Relaxed structures: P21/c Pd7Se2(100) on R-3 NaBiO3(0001)

1 cell of Pd7Se2(100) on 2 of NaBiO3(0001), with [010] along [1-210]; the film is strained by +4.0% and +2.2% in the plane and −4.5% along its normal. The learned potential PET-MAD placed the film on the substrate, for up to three pairs of terminations. DFT then relaxed up to 6 Å on each side of the interface, with the rest of the substrate held and the rest of the film rigid, and the same atoms of each slab alone.

The interface (16 Bi, 16 Na, 48 O, 42 Pd and 12 Se atoms), relaxed in r2SCAN+rVV10:
134
Lattice="5.579 0 0 0 9.6631 0 0 0 50.4" pbc="T T F"
Na 2.788 4.829 7.43
Na 5.578 9.661 7.43
O 3.466 0.036 8.158
O 1.089 1.809 8.159
O 3.814 2.981 8.158
O 0.677 4.868 8.158
O 3.879 6.64 8.159
O 1.025 7.812 8.158
Bi 0.001 3.22 9.253
Bi 2.79 8.052 9.253
Bi 2.79 1.61 9.424
Bi 0.001 6.442 9.424
O 4.574 1.847 10.528
O 1.691 3.036 10.529
O 4.895 4.776 10.53
O 1.785 6.679 10.528
O 4.48 7.868 10.529
O 2.106 9.608 10.53
Na 2.788 4.83 11.547
Na 5.578 9.662 11.547
Na 0 3.221 12.418
Na 2.79 8.053 12.418
O 3.917 0.163 13.411
O 0.973 1.358 13.411
O 3.479 3.311 13.411
O 1.127 4.995 13.411
O 3.762 6.189 13.411
O 0.69 8.142 13.411
Bi 2.79 1.611 14.421
Bi 0 6.442 14.421
Bi 0 0 14.772
Bi 2.79 4.832 14.772
O 1.817 0.253 15.783
O 4.452 1.447 15.783
O 2.1 3.132 15.783
O 4.606 5.084 15.783
O 1.662 6.279 15.783
O 4.889 7.963 15.783
Na 0 3.221 16.775
Na 2.79 8.053 16.775
Na 2.79 1.611 17.629
Na 0 6.442 17.629
O 0.69 1.7 18.621
O 3.917 3.385 18.621
O 0.973 4.579 18.621
O 3.479 6.531 18.621
O 1.127 8.216 18.621
O 3.762 9.41 18.621
Bi 0 0 19.632
Bi 2.79 4.832 19.632
Bi 0 3.221 19.982
Bi 2.79 8.053 19.982
O 4.889 1.521 20.993
O 1.817 3.474 20.993
O 4.452 4.668 20.993
O 2.1 6.353 20.993
O 4.606 8.306 20.993
O 1.662 9.5 20.993
Na 2.792 1.614 21.941
Na 5.572 6.44 21.995
Na 0.012 0.016 22.782
Na 2.795 4.823 22.812
O 3.584 0.079 23.908
O 1.114 1.729 23.871
O 3.794 3.032 23.907
O 0.744 4.924 23.922
O 3.877 6.548 23.934
O 0.893 7.915 23.988
Bi 0.056 3.217 24.937
Bi 2.784 8.055 24.9
Bi 2.812 1.621 25.139
Bi 5.572 6.424 25.245
O 4.586 1.858 26.282
O 1.723 2.983 26.251
O 1.81 6.729 26.328
O 2.206 9.655 26.345
O 5.061 4.734 26.424
O 4.35 7.72 26.437
Na 5.561 9.551 26.59
Na 2.847 4.772 26.805
Pd 2.933 7.421 28.122
Pd 4.426 2.034 28.418
Pd 2.139 0.373 28.567
Pd 0.066 4.827 28.588
Se 1.04 2.435 29.297
Se 0.838 7.166 29.317
Pd 4.804 8.972 29.485
Pd 2.824 3.991 29.601
Pd 4.184 6.377 30.439
Pd 3.361 1.519 30.773
Pd 2.365 8.428 30.872
Pd 5.186 3.627 30.995
Pd 0.594 0.91 31.215
Pd 1.438 5.7 31.184
Pd 1.956 3.117 32.408
Se 3.627 4.959 32.369
Pd 0.05 7.82 32.367
Se 3.961 9.595 32.415
Pd 4.652 2.323 33.386
Pd 2.96 7.16 33.386
Pd 1.865 0.305 33.687
Pd 0.174 5.127 33.687
Se 1.155 2.596 34.713
Pd 2.818 4.458 34.699
Se 0.878 7.428 34.711
Pd 4.8 9.293 34.696
Pd 3.299 1.807 35.776
Pd 4.318 6.635 35.775
Pd 5.204 3.907 36.196
Pd 2.413 8.738 36.189
Pd 0.506 1.175 36.602
Pd 1.528 6.011 36.601
Se 3.945 0.386 37.667
Pd 2.012 3.353 37.681
Se 3.667 5.22 37.669
Pd 0.025 8.186 37.681
Pd 4.642 2.643 38.677
Pd 2.967 7.479 38.679
Pd 1.826 0.618 38.968
Pd 0.209 5.441 38.968
Se 1.137 2.938 40.026
Pd 2.871 4.72 39.971
Se 0.891 7.768 40.024
Pd 4.74 9.551 39.97
Pd 3.305 1.986 41.055
Pd 4.312 6.818 41.054
Pd 5.13 4.146 41.535
Pd 2.477 8.977 41.53
Pd 0.515 1.474 41.834
Pd 1.516 6.308 41.838
Pd 2.058 3.761 42.597
Pd 5.555 8.589 42.605
Se 3.968 0.673 42.983
Se 3.64 5.513 42.983

The strained slab of P21/c Pd7Se2(100) alone (42 Pd and 12 Se atoms), relaxed in r2SCAN+rVV10:
54
Lattice="5.579 0 0 0 9.6631 0 0 0 28" pbc="T T F"
Se 1.932 2.377 6.637
Se 0.064 7.206 6.638
Pd 0.524 4.744 7.106
Pd 1.473 9.577 7.105
Pd 5.225 2.12 7.242
Pd 2.351 6.952 7.242
Pd 3.137 4.173 7.731
Pd 4.441 9.004 7.733
Pd 3.06 1.514 8.709
Pd 4.516 6.345 8.711
Pd 5.217 3.654 9.458
Pd 2.356 8.486 9.456
Pd 0.47 0.919 9.588
Pd 1.527 5.749 9.588
Se 3.968 0.187 10.645
Se 3.607 5.021 10.649
Pd 2.062 3.033 10.698
Pd 5.513 7.863 10.698
Pd 4.633 2.324 11.699
Pd 2.94 7.16 11.699
Pd 1.845 0.305 11.999
Pd 0.154 5.128 11.999
Se 1.135 2.597 13.025
Pd 2.799 4.459 13.011
Se 0.859 7.429 13.023
Pd 4.78 9.294 13.009
Pd 3.28 1.808 14.088
Pd 4.298 6.636 14.087
Pd 5.184 3.908 14.508
Pd 2.393 8.739 14.501
Pd 0.487 1.176 14.915
Pd 1.508 6.012 14.913
Se 3.925 0.387 15.979
Pd 1.993 3.354 15.994
Se 3.648 5.221 15.982
Pd 0.005 8.187 15.993
Pd 4.623 2.644 16.99
Pd 2.948 7.479 16.991
Pd 1.807 0.619 17.281
Pd 0.19 5.441 17.28
Se 1.117 2.939 18.339
Pd 2.851 4.72 18.283
Se 0.872 7.769 18.336
Pd 4.721 9.552 18.283
Pd 3.285 1.986 19.367
Pd 4.293 6.819 19.366
Pd 5.111 4.147 19.847
Pd 2.458 8.978 19.842
Pd 0.495 1.474 20.147
Pd 1.496 6.309 20.15
Pd 2.039 3.762 20.91
Pd 5.536 8.59 20.918
Se 3.949 0.674 21.295
Se 3.621 5.513 21.295

The interface (16 Bi, 16 Na, 48 O, 42 Pd and 12 Se atoms), relaxed in r2SCAN+rVV10:
134
Lattice="5.579 0 0 0 9.6631 0 0 0 50.4" pbc="T T F"
Na 2.788 4.829 7.411
Na 5.578 9.661 7.411
O 3.466 0.036 8.139
O 1.089 1.809 8.14
O 3.814 2.981 8.139
O 0.677 4.868 8.139
O 3.879 6.64 8.14
O 1.025 7.812 8.139
Bi 0.001 3.22 9.235
Bi 2.79 8.052 9.235
Bi 2.79 1.61 9.405
Bi 0.001 6.442 9.405
O 4.574 1.847 10.51
O 1.691 3.036 10.51
O 4.895 4.776 10.511
O 1.785 6.679 10.51
O 4.48 7.868 10.51
O 2.106 9.608 10.511
Na 2.788 4.83 11.528
Na 5.578 9.662 11.528
Na 0 3.221 12.4
Na 2.79 8.053 12.4
O 3.917 0.163 13.392
O 0.973 1.358 13.392
O 3.479 3.311 13.392
O 1.127 4.995 13.392
O 3.762 6.189 13.392
O 0.69 8.142 13.392
Bi 2.79 1.611 14.403
Bi 0 6.442 14.403
Bi 0 0 14.753
Bi 2.79 4.832 14.753
O 1.817 0.253 15.764
O 4.452 1.447 15.764
O 2.1 3.132 15.764
O 4.606 5.084 15.764
O 1.662 6.279 15.764
O 4.889 7.963 15.764
Na 0 3.221 16.756
Na 2.79 8.053 16.756
Na 2.79 1.611 17.61
Na 0 6.442 17.61
O 0.69 1.7 18.603
O 3.917 3.385 18.603
O 0.973 4.579 18.603
O 3.479 6.531 18.603
O 1.127 8.216 18.603
O 3.762 9.41 18.603
Bi 0 0 19.613
Bi 2.79 4.832 19.613
Bi 0 3.221 19.964
Bi 2.79 8.053 19.964
O 4.889 1.521 20.974
O 1.817 3.474 20.974
O 4.452 4.668 20.974
O 2.1 6.353 20.974
O 4.606 8.306 20.974
O 1.662 9.5 20.974
Na 0.001 6.436 21.928
Na 2.793 1.617 21.972
Na 2.781 4.842 22.799
Na 5.573 9.648 22.795
O 0.714 4.891 23.844
O 3.939 6.607 23.822
O 1.015 7.813 23.843
O 3.558 0.073 23.937
O 0.988 1.735 23.931
O 3.675 3 23.887
Bi 5.483 3.254 24.894
Bi 2.832 8.026 24.871
Bi 0.04 6.438 25.131
Bi 2.703 1.608 25.218
O 4.886 4.832 26.193
O 1.535 3.058 26.321
O 1.829 6.677 26.254
O 4.476 7.769 26.314
O 2.051 9.476 26.269
O 4.422 2.062 26.454
Na 5.365 0.08 26.8
Na 2.87 4.801 27
Pd 1.881 8.138 28.047
Pd 0.57 2.885 28.238
Pd 4.842 7.103 28.609
Pd 3.392 2.142 28.703
Se 0.855 5.345 28.989
Se 1.583 0.611 29.198
Pd 4.417 4.441 29.945
Pd 3.709 9.258 29.939
Pd 2.615 6.498 30.233
Pd 5.404 1.675 30.568
Pd 1.779 3.672 30.645
Pd 0.712 8.448 30.69
Pd 2.251 0.978 31.84
Pd 0.305 5.819 31.813
Se 4.148 7.656 31.769
Se 3.806 2.97 31.855
Pd 4.881 0.192 32.831
Pd 3.162 5.233 32.789
Pd 0.379 3.131 33.118
Pd 2.07 7.971 33.118
Se 1.36 0.6 34.144
Pd 3.024 2.461 34.13
Se 1.083 5.431 34.142
Pd 5.005 7.296 34.128
Pd 4.523 4.638 35.206
Pd 3.505 9.474 35.207
Pd 5.409 1.91 35.627
Pd 2.618 6.741 35.62
Pd 1.733 4.014 36.032
Pd 0.712 8.841 36.034
Pd 2.218 1.357 37.113
Se 3.873 3.223 37.101
Pd 0.23 6.19 37.112
Se 4.15 8.052 37.098
Pd 4.858 0.692 38.125
Pd 3.165 5.528 38.125
Pd 0.408 3.503 38.374
Pd 2.04 8.346 38.373
Pd 3.035 2.777 39.389
Pd 4.99 7.609 39.386
Se 1.394 0.892 39.468
Se 1.045 5.719 39.465
Pd 3.488 0.042 40.539
Pd 4.535 4.878 40.54
Pd 5.384 2.221 40.782
Pd 2.632 7.05 40.775
Pd 1.746 4.285 41.289
Pd 0.695 9.118 41.288
Pd 2.054 1.708 42.202
Pd 0.388 6.545 42.208
Se 3.854 3.312 42.529
Se 4.162 8.14 42.528
Pd 4.571 0.888 42.993
Pd 3.444 5.725 42.991

The strained slab of P21/c Pd7Se2(100) alone (42 Pd and 12 Se atoms), relaxed in r2SCAN+rVV10:
54
Lattice="5.579 0 0 0 9.6631 0 0 0 28" pbc="T T F"
Pd 0.59 2.825 6.627
Pd 1.867 7.667 6.622
Se 1.42 0.378 7.119
Se 1.043 5.204 7.111
Pd 3.164 2.008 7.4
Pd 4.885 6.84 7.403
Pd 4.477 4.274 8.308
Pd 3.569 9.104 8.305
Pd 5.439 1.494 8.83
Pd 2.599 6.322 8.814
Pd 1.716 3.664 9.079
Pd 0.751 8.501 9.08
Pd 2.244 0.956 10.204
Se 3.862 2.816 10.167
Pd 0.226 5.788 10.202
Se 4.177 7.638 10.16
Pd 4.869 0.178 11.213
Pd 3.175 5.023 11.213
Pd 0.389 3.045 11.495
Pd 2.079 7.885 11.495
Se 1.369 0.514 12.521
Pd 3.033 2.375 12.507
Se 1.093 5.345 12.519
Pd 5.014 7.21 12.505
Pd 4.532 4.552 13.583
Pd 3.514 9.388 13.584
Pd 5.418 1.824 14.004
Pd 2.627 6.655 13.997
Pd 1.742 3.929 14.409
Pd 0.721 8.755 14.41
Pd 2.227 1.271 15.489
Se 3.882 3.137 15.478
Pd 0.239 6.104 15.489
Se 4.159 7.966 15.475
Pd 4.867 0.606 16.502
Pd 3.174 5.442 16.502
Pd 2.05 8.26 16.75
Pd 0.417 3.417 16.751
Se 1.403 0.806 17.845
Pd 3.044 2.691 17.765
Se 1.055 5.633 17.842
Pd 4.999 7.523 17.763
Pd 4.544 4.792 18.917
Pd 3.498 9.619 18.916
Pd 5.393 2.135 19.159
Pd 2.642 6.964 19.152
Pd 1.755 4.199 19.666
Pd 0.704 9.032 19.665
Pd 2.064 1.623 20.579
Pd 0.398 6.459 20.585
Se 3.864 3.226 20.906
Se 4.172 8.054 20.905
Pd 4.58 0.802 21.369
Pd 3.454 5.639 21.368

The interface (16 Bi, 16 Na, 48 O, 42 Pd and 12 Se atoms), relaxed in r2SCAN+rVV10:
134
Lattice="5.579 0 0 0 9.6631 0 0 0 50.4" pbc="T T F"
Na 2.788 4.829 7.403
Na 5.578 9.661 7.403
O 3.466 0.036 8.131
O 1.089 1.809 8.131
O 3.814 2.981 8.131
O 0.677 4.868 8.131
O 3.879 6.64 8.131
O 1.025 7.812 8.131
Bi 0.001 3.22 9.226
Bi 2.79 8.052 9.226
Bi 2.79 1.61 9.396
Bi 0.001 6.442 9.396
O 4.574 1.847 10.502
O 1.691 3.036 10.502
O 4.895 4.776 10.503
O 1.785 6.679 10.502
O 4.48 7.868 10.502
O 2.106 9.608 10.503
Na 2.788 4.83 11.52
Na 5.578 9.662 11.52
Na 0 3.221 12.392
Na 2.79 8.053 12.392
O 3.917 0.163 13.384
O 0.973 1.358 13.384
O 3.479 3.311 13.384
O 1.127 4.995 13.384
O 3.762 6.189 13.384
O 0.69 8.142 13.384
Bi 2.79 1.611 14.394
Bi 0 6.442 14.394
Bi 0 0 14.745
Bi 2.79 4.832 14.745
O 1.817 0.253 15.756
O 4.452 1.447 15.756
O 2.1 3.132 15.756
O 4.606 5.084 15.756
O 1.662 6.279 15.756
O 4.889 7.963 15.756
Na 0 3.221 16.748
Na 2.79 8.053 16.748
Na 2.79 1.611 17.602
Na 0 6.442 17.602
O 0.69 1.7 18.594
O 3.917 3.385 18.594
O 0.973 4.579 18.594
O 3.479 6.531 18.594
O 1.127 8.216 18.594
O 3.762 9.41 18.594
Bi 0 0 19.605
Bi 2.79 4.832 19.605
Bi 0 3.221 19.955
Bi 2.79 8.053 19.955
O 4.889 1.521 20.966
O 1.817 3.474 20.966
O 4.452 4.668 20.966
O 2.1 6.353 20.966
O 4.606 8.306 20.966
O 1.662 9.5 20.966
Na 2.788 1.614 21.945
Na 0.002 6.437 21.938
Na 2.796 4.832 22.774
Na 0.012 9.658 22.804
O 3.471 0.083 23.826
O 1.111 1.774 23.848
O 1.024 7.797 23.82
O 3.736 3.054 23.895
O 0.75 4.897 23.858
O 3.922 6.531 23.87
Bi 2.839 8.04 24.84
Bi 0.003 3.218 24.866
Bi 2.786 1.605 25.177
Bi 0.061 6.44 25.158
O 4.619 1.825 26.143
O 4.53 7.906 26.125
O 1.648 3.017 26.309
O 5.07 4.75 26.317
O 1.83 6.766 26.268
O 2.177 9.553 26.302
Na 2.91 4.837 26.803
Na 5.557 9.651 26.938
Pd 0.596 3.688 28.224
Pd 2.385 8.355 28.196
Se 4.037 6.759 28.844
Se 4.574 2.027 28.944
Pd 1.137 0.98 29.568
Pd 1.863 5.854 29.603
Pd 2.714 3.156 29.962
Pd 0.215 7.971 29.961
Pd 3.741 0.085 30.174
Pd 4.786 4.917 30.236
Pd 5.101 2.334 31.409
Pd 3.452 7.182 31.417
Se 1.726 9.123 31.435
Se 1.243 4.312 31.453
Pd 2.307 1.695 32.411
Pd 0.657 6.551 32.426
Pd 3.394 4.493 32.697
Pd 5.155 9.336 32.675
Pd 0.487 3.722 33.738
Pd 2.469 8.557 33.736
Se 4.403 1.861 33.752
Se 4.126 6.692 33.75
Pd 0.968 1.072 34.815
Pd 1.987 5.899 34.814
Pd 2.873 3.171 35.235
Pd 0.082 8.002 35.228
Pd 3.755 0.439 35.642
Pd 4.776 5.276 35.64
Pd 5.26 2.618 36.721
Se 1.336 4.484 36.709
Pd 3.273 7.451 36.721
Se 1.614 9.313 36.706
Pd 2.322 1.953 37.733
Pd 0.629 6.789 37.733
Pd 3.422 4.757 38.034
Pd 5.113 9.598 38.033
Pd 0.445 4.059 39.021
Pd 2.509 8.894 39.019
Se 4.422 2.105 39.093
Se 4.105 6.937 39.087
Pd 0.91 1.368 40.15
Pd 2.048 6.204 40.151
Pd 2.812 3.461 40.307
Pd 0.135 8.293 40.301
Pd 3.487 0.764 40.994
Pd 5.037 5.6 40.986
Pd 4.875 2.947 41.983
Pd 3.676 7.773 42.008
Pd 0.04 0.214 42.518
Pd 2.912 5.041 42.521
Pd 1.928 2.4 42.687
Pd 1.029 7.236 42.68
Se 0.617 4.692 43.025
Se 2.329 9.51 43.027

The strained slab of P21/c Pd7Se2(100) alone (42 Pd and 12 Se atoms), relaxed in r2SCAN+rVV10:
54
Lattice="5.579 0 0 0 9.6631 0 0 0 28" pbc="T T F"
Se 4.497 1.488 6.729
Se 4.07 6.309 6.721
Pd 0.456 3.27 7.087
Pd 2.541 8.1 7.085
Pd 1.059 0.72 7.848
Pd 1.934 5.553 7.85
Pd 2.965 2.827 8.148
Pd 0.023 7.656 8.131
Pd 3.864 0.145 8.636
Pd 4.707 4.977 8.638
Pd 5.266 2.294 9.705
Se 1.399 4.051 9.669
Pd 3.309 7.13 9.702
Se 1.583 8.872 9.662
Pd 2.353 1.507 10.673
Pd 0.635 6.354 10.674
Pd 3.426 4.382 11.039
Pd 5.143 9.221 11.037
Se 4.419 1.83 12.02
Pd 0.504 3.691 12.006
Se 4.143 6.661 12.018
Pd 2.485 8.527 12.004
Pd 0.985 1.041 13.083
Pd 2.003 5.869 13.082
Pd 2.89 3.14 13.503
Pd 0.098 7.972 13.496
Pd 3.771 0.408 13.91
Pd 4.793 5.245 13.908
Pd 5.277 2.587 14.989
Se 1.353 4.454 14.977
Pd 3.29 7.42 14.988
Se 1.631 9.283 14.974
Pd 2.338 1.922 16.001
Pd 0.645 6.759 16.001
Pd 3.439 4.726 16.301
Pd 5.129 9.567 16.301
Pd 0.462 4.028 17.289
Pd 2.525 8.863 17.287
Se 4.438 2.074 17.361
Se 4.122 6.906 17.355
Pd 0.926 1.338 18.417
Pd 2.065 6.173 18.419
Pd 2.829 3.43 18.574
Pd 0.151 8.262 18.569
Pd 3.504 0.733 19.262
Pd 5.054 5.569 19.254
Pd 4.892 2.916 20.251
Pd 3.693 7.742 20.276
Pd 0.056 0.183 20.786
Pd 2.929 5.01 20.789
Pd 1.046 7.205 20.948
Pd 1.945 2.369 20.955
Se 0.634 4.661 21.293
Se 2.346 9.479 21.295
